Relaxed point defects in LaO2 (C2/m)

Each is one defect in a periodic cell, named by the atoms that it adds and removes. Nearby atoms may have rearranged, and its site needn't be the most stable one. Unless it was free, the lattice is the bulk crystal's, which may come from another functional.

One interstitial Ag atom (AgLa18O36, charge +3), loosely relaxed in r2SCAN:
55
Lattice="5.8886 4.1262 6.6308 4.3272 -6.1893 -6.6146 4.3272 6.1893 -6.6146" pbc="T T T"
O 8.737 2.102 -10.416
O 7.614 2.009 -9.454
O 7.634 -2.021 -9.444
La 6.575 3.97 -8.257
La 6.589 -0.004 -8.119
La 9.996 2.065 -8.111
O 5.48 -2.053 -7.511
O 8.92 -0.006 -7.526
O 5.497 2.056 -7.516
O 8.883 4.163 -7.548
O 6.575 -4.169 -5.661
O 6.54 0.004 -5.685
O 9.979 2.05 -5.7
O 6.605 4.208 -5.692
O 13.38 4.157 -5.698
La 5.466 -2.069 -5.104
La 8.87 -0.001 -5.092
La 5.476 2.073 -5.104
La 12.293 2.056 -5.089
La 8.911 3.971 -4.956
La 5.347 6.2 -4.868
O 4.449 0 -3.877
O 7.844 -2.014 -3.759
O 7.826 2.015 -3.769
O 4.436 4.092 -3.787
O 11.212 4.164 -3.792
O 7.777 6.192 -3.707
O 3.354 -0.004 -2.892
O 6.719 -2.105 -2.799
O 10.138 -0.042 -2.792
O 6.696 2.091 -2.811
O 10.118 4.123 -2.781
O 6.682 6.189 -2.722
La 5.789 -0.018 -1.727
La 2.216 2.217 -1.637
La 9.068 -2.067 -1.488
La 9.055 2.065 -1.496
La 5.657 4.115 -1.495
La 9.044 6.184 -1.485
O 7.972 -0.033 -0.885
O 4.526 1.977 -0.908
O 7.98 4.11 -0.902
O 8.002 8.289 -0.9
O 1.48 0.001 -0.834
Ag 3.402 -0.002 0.01
O 5.324 -0.005 0.852
O 9.018 2.024 0.931
O 5.633 4.13 0.918
O 9.04 6.201 0.932
La 7.95 0.002 1.521
La 7.971 4.128 1.514
La 4.556 2.216 1.66
O 6.873 2.008 2.8
O 6.905 6.188 2.812
O 5.819 2.114 3.849

One interstitial Ag atom (AgLa18O36, charge -1), loosely relaxed in r2SCAN:
55
Lattice="5.8886 4.1262 6.6308 4.3272 -6.1893 -6.6146 4.3272 6.1893 -6.6146" pbc="T T T"
O 8.801 2.1 -10.436
O 7.667 1.966 -9.472
La 6.53 4.167 -8.273
La 6.606 0.002 -8.146
La 9.884 2.095 -8.099
O 5.637 -2.069 -7.637
O 5.418 2.06 -7.568
O 8.912 -0.004 -7.482
O 8.848 4.155 -7.542
O 12.04 2.095 -7.245
O 6.598 -4.139 -5.691
O 6.564 0.028 -5.737
O 6.53 4.113 -5.738
O 13.432 4.1 -5.699
O 9.825 2.085 -5.587
La 5.579 -2.046 -5.133
La 5.464 2.077 -5.111
La 8.825 4.141 -5.102
La 5.499 6.162 -5.099
La 8.885 -0.012 -5.048
La 12.223 2.098 -4.946
O 7.806 -1.998 -3.803
O 4.47 -0.048 -3.81
O 7.774 2.069 -3.823
O 4.468 4.132 -3.788
O 11.257 4.069 -3.777
O 7.758 6.079 -3.754
Ag 10.674 6.398 -3.304
O 6.689 -2.1 -2.819
O 10.115 -0.033 -2.806
O 3.364 0.071 -2.816
O 6.656 2.068 -2.83
O 3.352 4.127 -2.791
O 10.085 4.067 -2.832
O 6.635 6.231 -2.779
O 9.543 8.22 -2.589
La 9.023 -2.189 -1.551
La 9.124 2.09 -1.65
La 5.672 0.012 -1.52
La 2.29 2.032 -1.537
La 5.631 4.09 -1.492
La 8.761 6.3 -1.301
O 8.005 0.034 -1.027
O 1.178 -0.017 -0.95
O 4.6 2.038 -0.887
O 7.921 4.089 -0.901
O 9.309 2.086 0.646
O 5.708 -0.01 0.936
O 5.626 4.104 0.962
O 9.016 6.232 1.036
La 8.237 0.114 1.312
La 4.599 2.084 1.644
La 8.004 3.997 1.557
O 7.481 2.039 2.603
O 6.926 6.155 2.835

One interstitial Ag atom (AgLa18O36, charge -3), loosely relaxed in r2SCAN:
55
Lattice="5.8886 4.1262 6.6308 4.3272 -6.1893 -6.6146 4.3272 6.1893 -6.6146" pbc="T T T"
O 8.772 2.064 -10.409
O 7.606 2.041 -9.469
La 6.33 4.193 -8.256
La 6.597 -0.013 -8.109
La 9.776 2.213 -8.036
O 5.673 -2.083 -7.692
O 8.892 -0.041 -7.516
O 5.402 2.037 -7.537
O 8.544 4.164 -7.357
O 11.985 2.073 -7.276
O 6.583 0.011 -5.691
O 13.386 4.106 -5.726
O 6.398 4.125 -5.645
O 9.832 2.134 -5.548
La 8.976 -0.112 -5.093
La 5.463 2.053 -5.086
La 5.461 6.199 -5.113
La 12.224 2.12 -4.973
La 8.743 4.146 -5.042
La 5.813 -2.08 -4.849
O 8.162 -2.074 -4.201
O 4.471 -0.026 -3.787
O 7.779 2.041 -3.8
O 4.444 4.141 -3.821
O 11.317 4.067 -3.753
O 7.77 6.142 -3.748
Ag 10.617 6.363 -3.373
O 3.332 0.022 -2.819
O 10.129 -0.028 -2.819
O 6.637 2.027 -2.829
O 3.344 4.115 -2.805
O 10.127 4.053 -2.829
O 6.627 6.26 -2.785
O 6.371 -2.085 -2.386
O 9.684 8.229 -2.445
La 8.781 -2.174 -1.71
La 9.2 2.056 -1.637
La 5.703 4.094 -1.58
La 5.597 -0.092 -1.474
La 2.275 2.034 -1.514
La 8.751 6.339 -1.316
O 7.997 0.074 -1.018
O 8.061 4.064 -1.016
O 1.135 0.03 -0.933
O 4.59 2.086 -0.886
O 9.453 2.065 0.696
O 5.915 4.141 0.737
O 5.728 -0.09 0.933
O 2.285 2.035 0.937
O 9.022 6.239 1.012
La 8.279 0.138 1.297
La 8.139 3.964 1.477
La 4.744 2.199 1.573
O 7.33 2.06 2.431
O 6.947 6.137 2.827

One interstitial Ag atom (AgLa18O36, charge -2, atomic moments summing to 0.9 μB), loosely relaxed in r2SCAN:
55
Lattice="5.8886 4.1262 6.6308 4.3272 -6.1893 -6.6146 4.3272 6.1893 -6.6146" pbc="T T T"
O 8.826 2.063 -10.46
O 7.724 2.065 -9.45
O 7.647 -2.053 -9.417
La 6.516 0.052 -8.234
La 6.558 4.093 -8.228
La 9.89 2.098 -8.098
O 5.598 -2.032 -7.67
O 8.867 0.012 -7.47
O 5.471 2.077 -7.461
O 8.875 4.135 -7.518
O 12.053 2.136 -7.287
O 13.629 4.056 -5.927
O 6.589 -4.137 -5.758
O 6.557 0.024 -5.711
O 6.59 4.119 -5.712
O 9.876 2.107 -5.556
La 5.579 -2.043 -5.158
La 5.459 2.079 -5.083
La 5.576 6.153 -5.139
La 8.866 0.018 -5.036
La 12.255 2.227 -4.975
La 8.913 4.161 -5
O 11.689 4.356 -4.077
O 7.808 -2.068 -3.814
O 4.47 -0.049 -3.81
O 7.781 2.069 -3.803
O 4.446 4.175 -3.786
O 7.737 6.175 -3.781
Ag 10.673 6.191 -3.3
O 6.683 -2.108 -2.828
O 3.355 -0.004 -2.813
O 10.105 0.002 -2.807
O 6.665 2.113 -2.806
O 6.633 6.193 -2.774
O 9.688 4.345 -2.5
O 9.647 8.023 -2.539
La 9.095 -2.227 -1.627
La 2.262 2.047 -1.582
La 9.089 2.224 -1.622
La 5.675 -0.01 -1.532
La 5.553 4.111 -1.457
La 8.735 6.186 -1.244
O 1.257 -0.046 -1.066
O 8.022 -0.008 -1.066
O 4.571 2.041 -0.907
O 7.715 4.051 -0.672
O 9.305 2.137 0.689
O 5.659 -0.005 0.845
O 5.533 4.095 1.059
O 8.999 6.193 1.085
La 8.281 0.001 1.261
La 4.609 2.015 1.62
La 7.931 3.961 1.638
O 7.352 1.843 2.533
O 6.915 6.185 2.82

One interstitial Ag atom (AgLa18O36, atomic moments summing to 0.9 μB), loosely relaxed in r2SCAN:
55
Lattice="5.8886 4.1262 6.6308 4.3272 -6.1893 -6.6146 4.3272 6.1893 -6.6146" pbc="T T T"
O 8.782 2.088 -10.444
O 7.65 1.994 -9.472
O 7.659 -2.045 -9.411
La 6.538 4.155 -8.204
La 6.612 0.02 -8.114
La 9.898 2.09 -8.121
O 5.598 -2.05 -7.631
O 8.923 -0.003 -7.478
O 5.405 2.052 -7.531
O 8.852 4.147 -7.543
O 12.09 2.098 -7.296
O 6.587 -4.142 -5.713
O 6.573 0.026 -5.706
O 6.538 4.118 -5.738
O 13.43 4.091 -5.718
O 9.876 2.098 -5.596
La 5.564 -2.052 -5.124
La 5.459 2.075 -5.089
La 8.832 4.143 -5.117
La 5.511 6.162 -5.087
La 8.896 -0.004 -5.042
La 12.227 2.105 -4.963
O 7.829 -2.05 -3.802
O 4.45 -0.045 -3.807
O 7.798 2.087 -3.812
O 4.451 4.137 -3.788
O 11.256 4.166 -3.76
O 7.785 6.112 -3.765
Ag 10.671 6.419 -3.303
O 6.705 -2.098 -2.82
O 3.333 0.022 -2.819
O 10.117 -0.03 -2.803
O 6.675 2.074 -2.825
O 10.085 4.166 -2.837
O 6.663 6.219 -2.782
O 9.648 8.159 -2.571
La 9.056 -2.169 -1.555
La 9.126 2.102 -1.636
La 5.67 0.009 -1.541
La 2.266 2.039 -1.549
La 5.628 4.095 -1.506
La 8.76 6.258 -1.263
O 1.174 -0.02 -0.951
O 8.035 0.012 -1.044
O 4.581 2.039 -0.898
O 7.922 4.081 -0.873
O 9.262 2.094 0.693
O 5.719 -0.012 0.903
O 5.626 4.093 0.96
O 8.983 6.206 1.052
La 8.242 0.073 1.272
La 4.575 2.068 1.569
La 7.971 4.014 1.572
O 7.37 1.973 2.581
O 6.922 6.155 2.831

One interstitial Ag atom (AgLa18O36, charge +2, atomic moments summing to 0.9 μB), relaxed in r2SCAN:
55
Lattice="5.8886 4.1262 6.6308 4.3272 -6.1893 -6.6146 4.3272 6.1893 -6.6146" pbc="T T T"
O 8.73 2.087 -10.413
O 7.593 2.021 -9.459
O 7.623 -2.027 -9.44
La 6.569 3.991 -8.233
La 6.579 0.003 -8.125
La 9.988 2.068 -8.125
O 5.482 -2.048 -7.513
O 8.904 -0.005 -7.528
O 5.488 2.05 -7.524
O 8.89 4.14 -7.548
O 6.57 -4.144 -5.666
O 6.554 -0.001 -5.683
O 9.977 2.048 -5.699
O 6.588 4.173 -5.687
O 13.364 4.151 -5.684
La 5.467 -2.075 -5.089
La 8.886 -0.004 -5.088
La 12.291 2.048 -5.09
La 5.476 2.073 -5.101
La 8.91 3.994 -4.978
La 5.358 6.204 -4.903
O 7.864 -2.025 -3.756
O 4.448 -0.003 -3.846
O 7.836 2.022 -3.772
O 4.43 4.107 -3.785
O 11.221 4.137 -3.787
O 7.801 6.189 -3.734
O 3.331 -0.002 -2.865
O 6.728 -2.09 -2.802
O 10.128 -0.014 -2.794
O 6.702 2.079 -2.813
O 10.111 4.12 -2.787
O 6.685 6.19 -2.752
La 5.775 -0.016 -1.693
La 2.22 2.192 -1.62
La 9.103 -2.064 -1.487
La 9.054 2.067 -1.492
La 5.659 4.115 -1.498
La 9.037 6.18 -1.504
O 1.361 -0.001 -0.851
O 7.982 -0.032 -0.898
O 4.542 2.014 -0.91
O 7.982 4.112 -0.897
O 8.001 8.287 -0.906
Ag 3.402 -0.002 0.009
O 5.444 -0.005 0.869
O 9.018 2.03 0.939
O 5.641 4.133 0.925
O 9.042 6.198 0.927
La 7.919 0.001 1.517
La 7.977 4.135 1.537
La 4.564 2.192 1.638
O 6.888 2.033 2.81
O 6.91 6.192 2.821
O 5.805 2.088 3.839

One interstitial S atom (La18O36S, charge -2), loosely relaxed in r2SCAN:
55
Lattice="5.8886 4.1262 6.6308 4.3272 -6.1893 -6.6146 4.3272 6.1893 -6.6146" pbc="T T T"
O 8.768 2.056 -10.366
O 7.591 -2.057 -9.425
O 7.617 2.05 -9.403
La 6.572 -0.004 -8.142
La 10.005 2.009 -8.14
La 6.574 4.149 -8.1
O 5.481 -2.044 -7.557
O 9.035 3.96 -7.607
O 8.87 -0.01 -7.506
O 5.48 2.043 -7.547
O 6.59 0.007 -5.711
O 9.982 2.044 -5.659
O 13.357 4.094 -5.653
O 6.431 -3.966 -5.611
O 6.443 3.96 -5.597
La 5.462 -2.018 -5.079
La 8.894 0 -5.077
La 5.458 2.022 -5.065
La 12.29 2.05 -5.058
La 8.899 4.15 -5.112
La 5.491 6.177 -5.088
O 4.463 0.003 -3.856
O 7.844 -2.055 -3.816
O 7.871 2.054 -3.793
O 4.408 4.115 -3.777
O 11.252 4.086 -3.765
O 7.81 6.184 -3.702
O 6.694 -2.06 -2.854
O 3.324 0.003 -2.904
O 10.1 0.036 -2.822
O 6.727 2.071 -2.825
O 10.094 4.135 -2.822
O 6.673 6.185 -2.747
La 8.976 -2.071 -1.541
La 5.647 0.008 -1.511
La 2.234 2.037 -1.488
La 9.06 2.065 -1.53
La 5.679 4.172 -1.539
La 9.071 6.189 -1.511
O 0.908 -0.016 -1.055
O 4.693 2.228 -1.006
O 7.994 0.026 -0.931
O 8.008 4.128 -0.909
O 7.989 8.216 -0.888
S 3.406 -0.002 0.005
O 9.037 2.099 0.915
O 5.652 4.139 0.94
O 9.021 6.181 0.934
O 5.901 0.012 1.069
La 4.563 2.035 1.503
La 7.946 4.127 1.538
La 8.048 0.005 1.567
O 6.942 2.109 2.872
O 6.932 6.178 2.851
O 5.755 2.015 3.773

One interstitial S atom (La18O36S), loosely relaxed in r2SCAN:
55
Lattice="5.8886 4.1262 6.6308 4.3272 -6.1893 -6.6146 4.3272 6.1893 -6.6146" pbc="T T T"
O 8.82 2.101 -10.39
O 7.7 2.052 -9.399
La 6.516 0 -8.186
La 9.987 2.42 -8.17
La 6.541 4.141 -8.158
O 5.453 2.028 -7.606
O 5.537 -2.049 -7.548
O 8.831 4.258 -7.526
O 8.821 -0.009 -7.311
O 6.533 -4.113 -5.704
O 6.564 0.009 -5.696
O 6.515 4.088 -5.711
O 13.438 4.097 -5.655
O 9.927 2.143 -5.635
La 5.417 2.047 -5.178
La 5.485 -2.056 -5.119
La 12.264 2.053 -5.134
La 8.885 4.243 -5.054
La 5.616 6.177 -4.98
La 8.795 -0.002 -4.833
O 8.064 6.177 -4.041
O 7.862 -2.098 -3.765
O 4.395 0.013 -3.84
O 7.857 2.096 -3.791
O 4.448 4.05 -3.81
O 11.296 4.151 -3.789
O 3.239 -0.002 -2.893
O 6.702 1.919 -2.88
O 6.712 -1.948 -2.842
O 10.167 -0.016 -2.78
O 3.334 4.113 -2.814
O 10.167 4.103 -2.812
O 6.293 6.194 -2.321
La 9.022 6.184 -1.709
La 5.698 -0.018 -1.555
La 5.645 3.746 -1.611
La 9.151 -2.073 -1.48
La 2.23 2.018 -1.52
La 9.122 2.052 -1.531
O 8.09 -0.017 -0.968
O 7.991 4.02 -1.025
O 8.005 8.34 -0.981
O 1.219 -0.01 -0.861
O 4.52 1.914 -0.912
S 6.089 6.152 -0.761
O 5.857 -0.009 0.782
O 8.996 6.181 0.814
O 9.07 2.074 0.893
O 5.573 4.056 0.984
La 8.049 -0.015 1.512
La 7.912 4.123 1.469
La 4.568 1.931 1.573
O 6.948 2.004 2.825
O 6.92 6.191 2.802
O 5.824 2.083 3.807

One interstitial S atom (La18O36S, charge +4), loosely relaxed in r2SCAN:
55
Lattice="5.8886 4.1262 6.6308 4.3272 -6.1893 -6.6146 4.3272 6.1893 -6.6146" pbc="T T T"
La 9.076 0.001 -10.674
O 7.568 1.762 -9.573
O 7.587 -1.774 -9.549
La 6.744 3.885 -8.51
La 6.536 -0.007 -8.043
La 10.072 2.118 -8.042
O 8.959 -0.002 -7.65
O 5.611 -2.165 -7.456
O 8.825 4.077 -7.463
O 5.637 2.153 -7.428
O 6.54 -0.019 -5.671
O 9.977 2.067 -5.68
O 13.42 4.137 -5.706
O 6.315 4.928 -5.654
La 12.262 2.038 -5.16
La 5.446 -2.027 -5.063
La 8.896 -0.018 -5.094
La 5.465 2.005 -5.04
La 8.994 4.172 -4.99
O 4.487 -0.016 -3.871
O 7.803 2.157 -3.851
O 7.808 -2.182 -3.843
O 11.254 4.134 -3.81
O 8.038 6.209 -3.707
O 4.373 -3.767 -3.632
O 4.396 3.784 -3.63
O 3.365 -0.009 -2.892
O 10.198 -0.034 -2.853
O 6.728 -2.073 -2.819
O 6.724 2.063 -2.822
O 10.188 4.114 -2.76
O 6.861 6.205 -2.799
La 2.406 2.292 -1.892
La 9.064 -2.051 -1.56
La 9.096 2.046 -1.566
La 5.611 -0.008 -1.544
La 9.137 6.197 -1.503
La 5.789 4.074 -1.414
O 1.496 -0.002 -1.035
O 7.986 -0.033 -0.993
O 4.501 2.109 -0.87
O 8.064 4.11 -0.91
O 8.038 8.298 -0.913
S 2.432 0.002 0.195
O 5.679 0.004 0.875
O 9.087 2.059 0.853
O 5.667 4.115 0.94
O 9.084 6.187 0.92
O 1.982 1.273 0.951
La 7.939 0.031 1.384
La 8.013 4.118 1.49
La 4.649 2.03 1.574
O 6.943 2.026 2.714
O 6.941 6.197 2.724
O 5.925 2.128 3.8

One interstitial S atom (La18O36S, charge -1, atomic moments summing to 0.8 μB), loosely relaxed in r2SCAN:
55
Lattice="5.8886 4.1262 6.6308 4.3272 -6.1893 -6.6146 4.3272 6.1893 -6.6146" pbc="T T T"
O 8.835 2.018 -10.383
O 7.675 2.068 -9.44
La 6.533 -0.015 -8.167
La 6.557 4.143 -8.184
La 9.918 2.235 -8.084
O 5.506 -2.086 -7.569
O 5.506 2.055 -7.601
O 12.379 2.216 -7.592
O 8.838 4.212 -7.554
O 8.678 -0.031 -7.423
O 6.516 -4.123 -5.752
O 6.484 -0.007 -5.663
O 6.514 4.112 -5.749
O 13.422 4.127 -5.688
O 9.874 2.227 -5.603
La 12.28 2.092 -5.157
La 5.47 -2.086 -5.108
La 5.45 2.074 -5.123
La 8.848 4.256 -5.06
La 5.578 6.18 -5.065
La 8.786 -0.012 -5.049
O 7.925 6.186 -4.042
O 7.8 -2.092 -3.788
O 4.384 -0.016 -3.847
O 7.793 2.067 -3.798
O 4.476 4.157 -3.782
O 11.285 4.169 -3.804
O 3.233 -0.01 -2.894
O 10.146 -0.017 -2.889
O 3.303 4.11 -2.855
O 6.655 -2.041 -2.832
O 6.648 2.027 -2.841
O 10.14 4.114 -2.848
O 6.636 6.185 -1.902
La 9.119 6.189 -1.728
La 9.112 -2.052 -1.555
La 5.685 -0.014 -1.585
La 2.234 2.037 -1.579
La 9.09 2.033 -1.588
La 5.577 3.942 -1.485
O 8.039 -0.017 -0.989
O 4.511 1.957 -0.952
O 8.051 3.961 -0.992
O 1.203 0.002 -0.914
S 6.651 6.183 -0.299
O 5.792 -0.007 0.778
O 9.065 2.024 0.904
O 9.106 6.203 0.889
O 5.534 3.957 1.004
La 7.942 4.086 1.448
La 8.008 -0.025 1.492
La 4.525 1.919 1.548
O 6.93 6.184 2.729
O 6.947 1.989 2.802
O 5.816 2.075 3.773

One interstitial S atom (La18O36S, charge +1, atomic moments summing to 0.8 μB), loosely relaxed in r2SCAN:
55
Lattice="5.8886 4.1262 6.6308 4.3272 -6.1893 -6.6146 4.3272 6.1893 -6.6146" pbc="T T T"
O 8.848 2.062 -10.385
O 7.724 2.024 -9.396
La 6.513 -0.003 -8.193
La 9.992 2.448 -8.195
La 6.545 4.141 -8.18
O 5.531 -2.039 -7.559
O 5.473 2.027 -7.619
O 12.295 2.137 -7.581
O 8.841 4.256 -7.541
O 8.889 -0.012 -7.256
O 6.536 -4.107 -5.733
O 6.564 0.014 -5.708
O 9.911 2.123 -5.709
O 6.52 4.088 -5.74
O 13.421 4.09 -5.665
La 5.412 2.052 -5.2
La 5.481 -2.061 -5.135
La 12.264 2.057 -5.133
La 8.874 4.256 -5.065
La 5.607 6.181 -5.041
La 8.716 0.018 -4.755
O 7.978 6.186 -4.045
O 7.868 -2.124 -3.784
O 4.393 0.017 -3.845
O 11.211 0.005 -3.819
O 7.866 2.145 -3.797
O 4.473 4.079 -3.813
O 11.279 4.135 -3.796
O 6.729 -1.927 -2.859
O 3.242 0.002 -2.892
O 6.722 1.873 -2.903
O 10.152 -0.012 -2.767
O 3.361 4.135 -2.812
O 10.155 4.106 -2.813
O 6.442 6.185 -2.07
La 5.656 3.688 -1.662
La 9.053 6.191 -1.714
La 5.7 -0.021 -1.558
La 9.137 -2.077 -1.471
La 2.227 2.028 -1.535
La 9.12 2.055 -1.51
O 8.084 -0.015 -0.961
O 7.955 4.031 -1.004
O 1.212 -0.011 -0.876
O 4.529 1.912 -0.928
S 6.114 6.113 -0.563
O 5.83 -0.01 0.799
O 8.997 6.187 0.802
O 9.068 2.074 0.901
O 5.565 4.09 0.884
La 8.042 -0.02 1.507
La 7.935 4.122 1.481
La 4.552 1.924 1.556
O 6.927 2.023 2.808
O 5.808 2.085 3.796

One interstitial S atom (La18O36S, charge +3, atomic moments summing to 0.9 μB), loosely relaxed in r2SCAN:
55
Lattice="5.8886 4.1262 6.6308 4.3272 -6.1893 -6.6146 4.3272 6.1893 -6.6146" pbc="T T T"
La 9.059 0.09 -10.681
O 7.574 -1.778 -9.531
O 7.355 1.656 -9.549
La 6.771 3.779 -8.565
La 6.522 0.019 -8.052
La 10.071 2.132 -8.09
O 8.968 0.002 -7.651
O 5.591 -2.182 -7.455
O 8.837 4.074 -7.477
O 5.583 2.175 -7.383
O 6.574 0.055 -5.665
O 9.973 2.068 -5.685
O 13.389 4.133 -5.729
O 6.305 4.901 -5.658
La 12.258 2.052 -5.159
La 8.899 0.002 -5.106
La 5.466 -1.995 -5.043
La 5.457 2.047 -5.023
La 8.988 4.165 -5.003
O 4.492 0.017 -3.864
O 4.77 -3.775 -3.751
O 7.832 -2.164 -3.835
O 7.806 2.175 -3.828
O 11.189 4.065 -3.823
O 8.028 6.203 -3.704
O 4.393 3.813 -3.624
O 3.367 -0.017 -2.888
O 6.795 -1.981 -2.781
O 10.189 -0.024 -2.842
O 6.725 2.073 -2.803
O 10.152 4.11 -2.75
O 6.86 6.175 -2.784
La 2.392 2.285 -1.861
La 9.079 -2.046 -1.553
La 5.612 -0.003 -1.533
La 9.088 2.041 -1.535
La 9.119 6.2 -1.5
La 5.787 4.094 -1.422
O 1.486 -0.079 -1.082
O 7.994 -0.014 -0.968
O 4.505 2.111 -0.865
O 8.06 4.106 -0.885
O 8.044 8.299 -0.927
S 2.435 -0.075 0.135
O 5.674 0.006 0.887
O 2.036 1.224 0.857
O 9.069 2.067 0.898
O 5.653 4.116 0.936
O 9.062 6.196 0.933
La 7.947 0.023 1.428
La 7.996 4.129 1.505
La 4.634 2.024 1.582
O 6.923 2.048 2.699
O 6.94 6.207 2.743
O 5.913 2.095 3.795

One interstitial Fe atom (FeLa18O36, charge +2, atomic moments summing to 3.9 μB), loosely relaxed in r2SCAN:
55
Lattice="5.8886 4.1262 6.6308 4.3272 -6.1893 -6.6146 4.3272 6.1893 -6.6146" pbc="T T T"
O 8.824 2.075 -10.438
O 7.669 2.093 -9.483
La 6.671 -0.039 -8.138
La 9.963 2.099 -8.143
La 6.639 4.192 -8.143
O 5.373 2.065 -8.024
O 5.526 -2.044 -7.566
O 8.942 0.008 -7.502
O 12.247 2.1 -7.479
O 8.936 4.202 -7.474
O 6.541 0.087 -5.75
O 6.521 4.045 -5.756
O 6.517 -4.128 -5.728
O 9.954 2.084 -5.661
O 13.432 4.088 -5.736
La 5.515 -2.02 -5.108
La 8.897 0.016 -5.067
La 8.823 4.065 -5.087
La 5.499 6.152 -5.09
La 5.453 2.058 -5.036
La 12.275 2.082 -5.034
O 7.823 -2.043 -3.812
O 4.465 -0.002 -3.783
O 7.812 2.064 -3.784
O 4.43 4.112 -3.79
O 11.296 4.15 -3.725
O 7.79 6.162 -3.75
Fe 10.674 6.189 -3.302
O 10.065 4.148 -2.869
O 6.702 -2.05 -2.827
O 3.32 0.001 -2.83
O 10.112 0.005 -2.809
O 6.667 2.067 -2.83
O 3.308 4.105 -2.807
O 6.635 6.178 -2.795
La 9.071 -2.08 -1.566
La 5.678 0.001 -1.572
La 2.234 2.048 -1.551
La 9.093 2.087 -1.553
La 5.607 4.089 -1.499
La 8.754 6.18 -1.352
O 1.177 -0.019 -0.956
O 7.997 0.009 -0.968
O 4.588 1.976 -0.87
O 7.907 4.075 -0.866
O 9.112 2.113 0.878
O 5.61 4.11 0.954
O 9.026 6.182 0.983
O 5.759 -0.001 1.406
La 8.263 0.008 1.368
La 4.468 2.103 1.513
La 7.932 4.101 1.567
O 6.91 6.185 2.823
O 6.957 2.041 2.885
O 5.726 2.039 3.74

One interstitial Fe atom (FeLa18O36, atomic moments summing to 3.8 μB), loosely relaxed in r2SCAN:
55
Lattice="5.8886 4.1262 6.6308 4.3272 -6.1893 -6.6146 4.3272 6.1893 -6.6146" pbc="T T T"
O 8.86 2.108 -10.446
O 7.713 2.152 -9.492
O 7.575 -2.037 -9.407
La 6.458 0.058 -8.15
La 9.926 1.968 -8.162
La 6.488 4.078 -8.188
O 5.469 -2.03 -7.549
O 5.348 2.061 -7.522
O 8.796 4.116 -7.527
O 8.681 0.014 -7.353
O 12.222 2.171 -7.449
O 13.661 4.107 -5.844
O 6.567 -4.146 -5.693
O 6.43 4.072 -5.732
O 6.456 0.042 -5.64
O 9.946 2.034 -5.639
La 8.625 3.856 -5.234
La 5.511 -2.008 -5.098
La 5.314 2.038 -5.085
La 12.288 2.204 -5.057
La 8.813 -0.01 -5.002
La 5.605 6.163 -4.952
O 11.754 4.488 -3.989
O 8.605 6.098 -3.996
Fe 10.312 5.526 -3.887
O 7.818 -2.103 -3.809
O 4.41 -0.011 -3.772
O 11.237 0.051 -3.778
O 7.729 2.016 -3.797
O 4.361 4.125 -3.79
O 6.691 -2.075 -2.829
O 3.253 -0.054 -2.827
O 10.108 0.052 -2.793
O 6.612 2.095 -2.814
O 9.767 4.297 -2.654
O 6.416 6.192 -2.571
La 9.128 -2.085 -1.595
La 5.688 -0.062 -1.555
La 9.017 2.226 -1.58
La 2.228 2.051 -1.545
La 5.537 4.234 -1.509
La 8.708 6.202 -1.452
O 8.079 0.033 -1.063
O 1.25 -0.014 -1.021
O 4.581 1.943 -0.864
O 7.773 4.136 -0.752
O 6.017 -0.313 0.885
O 9.088 2.203 0.879
O 5.57 4.105 1.036
O 8.89 6.219 0.994
La 8.418 -0.004 1.284
La 4.522 2.06 1.497
La 7.892 4.173 1.579
O 6.673 1.332 2.934
O 5.76 2.079 3.821

One interstitial Fe atom (FeLa18O36, charge -2, atomic moments summing to 3.8 μB), loosely relaxed in r2SCAN:
55
Lattice="5.8886 4.1262 6.6308 4.3272 -6.1893 -6.6146 4.3272 6.1893 -6.6146" pbc="T T T"
O 8.911 2.084 -10.472
O 7.768 2.086 -9.51
O 7.59 -2.048 -9.388
La 6.363 4.114 -8.342
La 9.962 1.982 -8.193
La 6.454 0.07 -8.141
O 8.69 4.076 -7.644
O 5.49 -2.025 -7.48
O 5.301 2.068 -7.505
O 8.65 0.09 -7.378
O 6.404 4.067 -5.755
O 13.704 4.065 -5.82
O 10.327 5.583 -5.84
O 9.988 2.053 -5.714
O 6.684 -4.074 -5.578
O 6.46 0.067 -5.622
La 8.63 3.889 -5.334
La 5.508 -1.991 -5.056
La 5.31 2.057 -5.081
La 12.326 2.223 -5.087
La 8.815 0.049 -5.012
La 5.67 6.189 -4.973
O 8.644 6.118 -3.99
O 11.768 4.356 -3.933
O 7.812 -2.018 -3.763
O 4.427 0.027 -3.753
O 7.723 2.052 -3.795
O 4.371 4.134 -3.779
Fe 10.335 5.449 -3.824
O 11.257 0.144 -3.73
O 11.128 7.035 -3.698
O 6.678 -2.053 -2.793
O 3.301 0.044 -2.771
O 10.121 0.148 -2.759
O 6.611 2.122 -2.8
O 9.701 4.187 -2.65
O 6.449 6.165 -2.515
La 9.215 -2.022 -1.622
La 5.673 -0.072 -1.504
La 8.996 2.224 -1.522
La 5.517 4.244 -1.48
La 2.302 2.081 -1.434
La 8.689 6.084 -1.417
O 8.067 0.083 -1.056
O 8.015 8.32 -0.942
O 1.384 0.076 -0.813
O 4.66 1.953 -0.735
O 7.742 4.099 -0.682
O 5.483 4.252 0.905
O 9.068 2.185 0.974
O 8.88 6.223 1.027
La 8.38 -0.055 1.331
La 4.711 2.155 1.692
La 7.802 4.172 1.724
O 6.252 3.219 3.395
